Relaxed structures from a DFT study of the reaction Zr* + WCl6(g) → [1 W in Zr's place, with 2 Cl adsorbed]* + ZrCl4(g) at a top Zr atom (originally bonded to 6 O) on bare monoclinic ZrO2(-111)

They can include metastable forms and reference structures, such as a clean host or a free molecule. Learned potentials proposed many of the starting structures, and made any amorphous part.

A slab (Cl2O72WZr35), relaxed in r2SCAN+rVV10 with the first 36 atoms held:
110
Lattice="11.9703 0 0 -4.9808 11.1149 0 0 0 27.5" pbc="T T F"
O 8.003 3.232 6
O 2.352 6.937 6
O -3.298 10.642 6
O 10.682 0.442 6.446
O 5.031 4.147 6.446
O -0.619 7.852 6.446
O 4.436 0.532 6.537
O -1.214 4.237 6.537
O 5.106 7.942 6.537
O 8.232 0.659 6.926
Zr 9.528 2.347 6.899
O 2.582 4.364 6.926
Zr 3.877 6.052 6.899
O -3.069 8.069 6.926
Zr -1.773 9.757 6.899
O 1.8 2.027 7.142
O 8.12 5.732 7.142
O 2.47 9.437 7.142
Zr 3.832 2.599 7.155
Zr -1.819 6.304 7.155
Zr 4.501 10.009 7.155
Zr 6.307 0.128 7.431
Zr 0.589 0.353 7.428
Zr 0.657 3.833 7.431
Zr 6.909 4.058 7.428
Zr 6.976 7.538 7.431
Zr 1.258 7.763 7.428
O 5.876 2.143 7.948
O 0.226 5.848 7.948
O 6.546 9.553 7.948
O -0.562 2.257 8.149
O 5.758 5.962 8.149
O 0.108 9.667 8.149
O 8.593 3.098 8.498
O 2.943 6.803 8.498
O -2.708 10.508 8.498
O 3.771 2.968 9.137
O -1.892 6.65 9.128
O 4.455 10.39 9.115
O 6.685 0.23 9.509
O 1.043 3.904 9.511
O 7.368 7.611 9.515
O 0.254 0.331 9.719
O 6.571 4.015 9.725
O 0.888 7.715 9.728
Zr 5.549 2.072 10.045
Zr -0.092 5.796 10.04
Zr 6.206 9.478 10.065
O 4.24 0.477 10.175
O 4.92 7.875 10.159
Zr -0.284 2.296 10.278
O -1.38 4.157 10.251
Zr 6.047 6.007 10.303
Zr 0.394 9.719 10.321
Zr 8.617 3.597 10.509
Zr 2.954 7.327 10.508
Zr -2.685 10.987 10.484
O 4.117 5.427 10.616
O -1.561 9.129 10.611
Zr 8.443 0.123 10.726
O 9.781 1.736 10.654
Zr 2.808 3.88 10.757
Zr -2.879 7.557 10.761
O 2.44 9.297 11.017
O 1.759 1.9 11.107
O 8.109 5.558 11.117
O 7.338 2.02 11.291
O 1.674 5.691 11.258
O -4.004 9.429 11.291
O 4.551 2.927 11.644
O -1.166 6.596 11.608
O 5.188 10.322 11.617
O 6.121 6.626 12.311
O 0.435 10.329 12.316
O -0.199 2.909 12.489
O 3.343 7.348 12.628
O -2.344 11.101 12.623
O 8.053 0.003 12.754
O 9.133 3.563 12.777
O 2.43 3.78 12.878
O -3.194 7.541 12.864
Zr 1.626 1.723 13.214
O 0.862 7.609 13.182
O 0.154 0.337 13.351
Zr 7.71 1.965 13.445
Zr 7.721 5.633 13.384
Zr 2.19 5.831 13.431
Zr 2.101 9.247 13.381
O 6.659 3.879 13.501
Zr -1.088 7.163 13.53
Zr -3.614 9.555 13.488
Zr 4.619 3.336 13.6
Zr 5.144 10.745 13.627
W -1.165 3.928 13.72
O 0.15 5.252 13.768
Zr 5.131 7.33 13.943
O 6.478 9.019 13.947
O 5.828 1.555 14.03
O 4.163 5.303 14.029
Zr -0.506 10.972 13.989
O -1.559 9.041 14.058
O -2.256 5.521 14.239
O 3.375 1.828 14.274
O 4.01 9.181 14.287
O 9.312 1.313 14.423
O 6.69 6.414 14.82
O 1.013 10.022 14.816
O -0.846 3.128 15.181
Cl 2.357 6.899 15.692
Cl -3.088 10.835 15.666

A slab (Cl2O72WZr35), relaxed in r2SCAN+rVV10 with the first 36 atoms held:
110
Lattice="11.9703 0 0 -4.9808 11.1149 0 0 0 27.5" pbc="T T F"
O 8.003 3.232 6
O 2.352 6.937 6
O -3.298 10.642 6
O 10.682 0.442 6.446
O 5.031 4.147 6.446
O -0.619 7.852 6.446
O 4.436 0.532 6.537
O -1.214 4.237 6.537
O 5.106 7.942 6.537
O 8.232 0.659 6.926
Zr 9.528 2.347 6.899
O 2.582 4.364 6.926
Zr 3.877 6.052 6.899
O -3.069 8.069 6.926
Zr -1.773 9.757 6.899
O 1.8 2.027 7.142
O 8.12 5.732 7.142
O 2.47 9.437 7.142
Zr 3.832 2.599 7.155
Zr -1.819 6.304 7.155
Zr 4.501 10.009 7.155
Zr 6.307 0.128 7.431
Zr 0.589 0.353 7.428
Zr 0.657 3.833 7.431
Zr 6.909 4.058 7.428
Zr 6.976 7.538 7.431
Zr 1.258 7.763 7.428
O 5.876 2.143 7.948
O 0.226 5.848 7.948
O 6.546 9.553 7.948
O -0.562 2.257 8.149
O 5.758 5.962 8.149
O 0.108 9.667 8.149
O 8.593 3.098 8.498
O 2.943 6.803 8.498
O -2.708 10.508 8.498
O 3.764 2.964 9.141
O -1.878 6.694 9.126
O 4.452 10.383 9.134
O 6.693 0.221 9.517
O 1.052 3.89 9.504
O 7.365 7.628 9.506
O 0.256 0.309 9.728
O 6.564 4.012 9.729
O 0.915 7.73 9.744
Zr 5.534 2.075 10.046
Zr -0.092 5.784 10.046
O -1.389 4.175 10.147
Zr 6.221 9.461 10.055
O 4.236 0.482 10.185
Zr -0.287 2.277 10.239
O 4.915 7.877 10.18
Zr 6.043 6.005 10.286
Zr 0.393 9.72 10.318
Zr 8.628 3.626 10.487
Zr 2.955 7.301 10.535
Zr -2.688 11.006 10.526
O 9.759 1.716 10.603
O 4.108 5.425 10.623
O -1.551 9.153 10.625
Zr 8.449 0.121 10.753
Zr 2.789 3.863 10.776
Zr -2.859 7.559 10.762
O 8.107 5.603 11.058
O 2.464 9.307 11.089
O 1.734 1.902 11.159
O 7.32 2.001 11.293
O 1.662 5.678 11.258
O -3.991 9.394 11.31
O -1.14 6.637 11.611
O 5.195 10.298 11.643
O 4.547 2.938 11.652
O -0.344 2.868 12.299
O 6.136 6.604 12.286
O 0.478 10.341 12.316
O 9.061 3.67 12.591
O 3.296 7.321 12.685
O -2.354 11.089 12.667
O 8.177 0.101 12.893
O 2.426 3.771 12.9
O -3.16 7.457 12.913
O 0.161 0.293 13.318
Zr 7.791 5.587 13.348
O 0.866 7.568 13.345
Zr 1.534 1.789 13.356
Zr 7.72 2.101 13.357
Zr 2.122 9.248 13.366
O 6.62 3.905 13.469
O 0.032 5.096 13.538
Zr 2.117 5.781 13.505
Zr -3.538 9.521 13.487
Zr 4.582 3.339 13.616
Zr -1.082 7.007 13.579
Zr 5.23 10.721 13.599
W -1.157 3.612 13.757
Zr 5.18 7.288 13.896
O 6.485 9.022 13.896
O 5.854 1.583 13.995
O -1.513 8.976 14.035
Zr -0.489 10.964 13.976
O 4.132 5.329 14.105
O 9.654 1.886 14.205
O 3.372 1.812 14.284
O 4.027 9.164 14.304
O -2.229 5.23 14.356
O 0.068 2.805 14.785
O 6.74 6.389 14.778
O 1.043 10.03 14.808
Cl -3.097 10.779 15.677
Cl 1.743 6.152 15.895

A slab (Cl2O72WZr35), relaxed in r2SCAN+rVV10 with the first 36 atoms held:
110
Lattice="11.9703 0 0 -4.9808 11.1149 0 0 0 27.5" pbc="T T F"
O 8.003 3.232 6
O 2.352 6.937 6
O -3.298 10.642 6
O 10.682 0.442 6.446
O 5.031 4.147 6.446
O -0.619 7.852 6.446
O 4.436 0.532 6.537
O -1.214 4.237 6.537
O 5.106 7.942 6.537
O 8.232 0.659 6.926
Zr 9.528 2.347 6.899
O 2.582 4.364 6.926
Zr 3.877 6.052 6.899
O -3.069 8.069 6.926
Zr -1.773 9.757 6.899
O 1.8 2.027 7.142
O 8.12 5.732 7.142
O 2.47 9.437 7.142
Zr 3.832 2.599 7.155
Zr -1.819 6.304 7.155
Zr 4.501 10.009 7.155
Zr 6.307 0.128 7.431
Zr 0.589 0.353 7.428
Zr 0.657 3.833 7.431
Zr 6.909 4.058 7.428
Zr 6.976 7.538 7.431
Zr 1.258 7.763 7.428
O 5.876 2.143 7.948
O 0.226 5.848 7.948
O 6.546 9.553 7.948
O -0.562 2.257 8.149
O 5.758 5.962 8.149
O 0.108 9.667 8.149
O 8.593 3.098 8.498
O 2.943 6.803 8.498
O -2.708 10.508 8.498
O 3.771 2.983 9.126
O -1.883 6.651 9.126
O 4.445 10.38 9.145
O 6.7 0.208 9.516
O 1.036 3.897 9.508
O 7.359 7.635 9.503
O 0.25 0.317 9.723
O 6.555 4.006 9.731
O 0.918 7.726 9.732
Zr 6.194 9.478 10.046
O 4.249 0.468 10.147
Zr 5.55 2.07 10.055
Zr -0.09 5.782 10.058
O 4.915 7.884 10.197
Zr -0.298 2.299 10.286
O -1.376 4.167 10.281
Zr 6.06 6.001 10.304
Zr 0.4 9.704 10.29
Zr 8.594 3.6 10.513
Zr 2.96 7.303 10.533
Zr -2.666 10.994 10.46
O 9.757 1.734 10.599
O 4.126 5.423 10.642
O -1.565 9.146 10.587
Zr 2.802 3.875 10.744
Zr -2.866 7.533 10.744
Zr 8.439 0.146 10.793
O 8.121 5.591 11.047
O 1.755 1.886 11.082
O 2.475 9.298 11.084
O 1.674 5.689 11.247
O 7.327 1.987 11.277
O -3.999 9.408 11.299
O 4.448 2.84 11.627
O -1.11 6.707 11.599
O 5.266 10.391 11.67
O 6.156 6.655 12.281
O 0.448 10.268 12.291
O -0.224 2.727 12.488
O -2.348 11.077 12.599
O 9.005 3.667 12.679
O 3.265 7.335 12.698
O 8.09 0.065 12.89
O 2.438 3.748 12.889
O -3.174 7.46 12.864
O 6.482 3.93 13.088
Zr 1.631 1.719 13.19
O 0.018 5.081 13.433
Zr 7.729 5.529 13.395
O 0.847 7.573 13.429
Zr 2.144 9.241 13.357
Zr -3.587 9.482 13.372
Zr 7.721 2.11 13.477
Zr 2.087 5.766 13.504
Zr 4.561 3.34 13.582
Zr -1.118 7.058 13.572
Zr 5.232 10.755 13.639
O 0.348 0.253 13.793
W -1.244 3.701 13.779
O 5.775 1.584 13.896
O 9.768 1.652 13.929
Zr 5.164 7.294 13.883
O 6.502 8.991 13.909
Zr -0.441 10.981 13.919
O 4.11 5.326 14.067
O -1.707 9.087 14.211
O 3.295 1.731 14.35
O -2.227 5.428 14.257
O 4.031 9.185 14.312
O 6.661 6.35 14.795
O 1.033 10.044 14.793
O -0.605 3.218 15.281
Cl 7.899 3.343 15.642
Cl 1.708 5.965 15.898

A slab (Cl2O72WZr35), relaxed in r2SCAN+rVV10 with the first 36 atoms held:
110
Lattice="11.9703 0 0 -4.9808 11.1149 0 0 0 27.5" pbc="T T F"
O 8.003 3.232 6
O 2.352 6.937 6
O -3.298 10.642 6
O 10.682 0.442 6.446
O 5.031 4.147 6.446
O -0.619 7.852 6.446
O 4.436 0.532 6.537
O -1.214 4.237 6.537
O 5.106 7.942 6.537
O 8.232 0.659 6.926
Zr 9.528 2.347 6.899
O 2.582 4.364 6.926
Zr 3.877 6.052 6.899
O -3.069 8.069 6.926
Zr -1.773 9.757 6.899
O 1.8 2.027 7.142
O 8.12 5.732 7.142
O 2.47 9.437 7.142
Zr 3.832 2.599 7.155
Zr -1.819 6.304 7.155
Zr 4.501 10.009 7.155
Zr 6.307 0.128 7.431
Zr 0.589 0.353 7.428
Zr 0.657 3.833 7.431
Zr 6.909 4.058 7.428
Zr 6.976 7.538 7.431
Zr 1.258 7.763 7.428
O 5.876 2.143 7.948
O 0.226 5.848 7.948
O 6.546 9.553 7.948
O -0.562 2.257 8.149
O 5.758 5.962 8.149
O 0.108 9.667 8.149
O 8.593 3.098 8.498
O 2.943 6.803 8.498
O -2.708 10.508 8.498
O 3.76 2.957 9.141
O -1.865 6.714 9.124
O 4.455 10.403 9.132
O 6.698 0.224 9.518
O 1.054 3.899 9.506
O 7.368 7.634 9.503
O 0.255 0.318 9.725
O 6.559 4.015 9.733
O 0.92 7.733 9.754
Zr 5.54 2.074 10.042
Zr -0.09 5.78 10.042
Zr 6.23 9.463 10.041
O -1.4 4.179 10.087
O 4.238 0.478 10.184
Zr -0.296 2.289 10.243
O 4.916 7.879 10.157
Zr 6.033 6.014 10.294
Zr 0.401 9.724 10.327
Zr 8.625 3.645 10.486
Zr 2.96 7.315 10.533
Zr -2.688 11.016 10.53
O 9.772 1.724 10.644
O 4.098 5.425 10.614
O -1.536 9.149 10.657
Zr 8.449 0.126 10.764
Zr 2.786 3.861 10.775
Zr -2.856 7.559 10.753
O 8.092 5.626 11.046
O 2.477 9.327 11.104
O 1.709 1.911 11.17
O 7.319 2.003 11.295
O 1.657 5.677 11.279
O -3.982 9.401 11.297
O 4.537 2.924 11.642
O -1.159 6.569 11.618
O 5.188 10.268 11.62
O -0.351 3.054 12.295
O 6.107 6.599 12.305
O 0.513 10.372 12.321
O 9.048 3.706 12.558
O 3.32 7.326 12.645
O -2.34 11.094 12.665
O 8.25 0.157 12.935
O 2.419 3.772 12.901
O -3.149 7.474 12.906
O 0.149 0.334 13.247
O 0.853 7.607 13.236
Zr 7.768 5.618 13.336
Zr 1.541 1.816 13.377
Zr 7.728 2.147 13.359
Zr 2.138 9.238 13.408
O 6.616 3.922 13.459
Zr 2.118 5.809 13.472
Zr -3.516 9.526 13.472
Zr 4.587 3.326 13.6
Zr -1.065 7.023 13.565
Zr 5.284 10.665 13.558
W -1.178 3.629 13.803
O 0.113 5.213 13.832
Zr 5.124 7.26 13.946
O 6.507 9.008 13.86
O 5.875 1.595 13.991
Zr -0.471 10.974 13.961
O 4.141 5.284 14.051
O -1.511 8.998 14.064
O 3.383 1.804 14.294
O 9.647 2.122 14.329
O -2.232 5.249 14.327
O 4.068 9.173 14.273
O 0.127 2.805 14.752
O 6.727 6.393 14.791
O 1.048 10.042 14.821
Cl 2.449 6.976 15.695
Cl -3.211 10.82 15.656
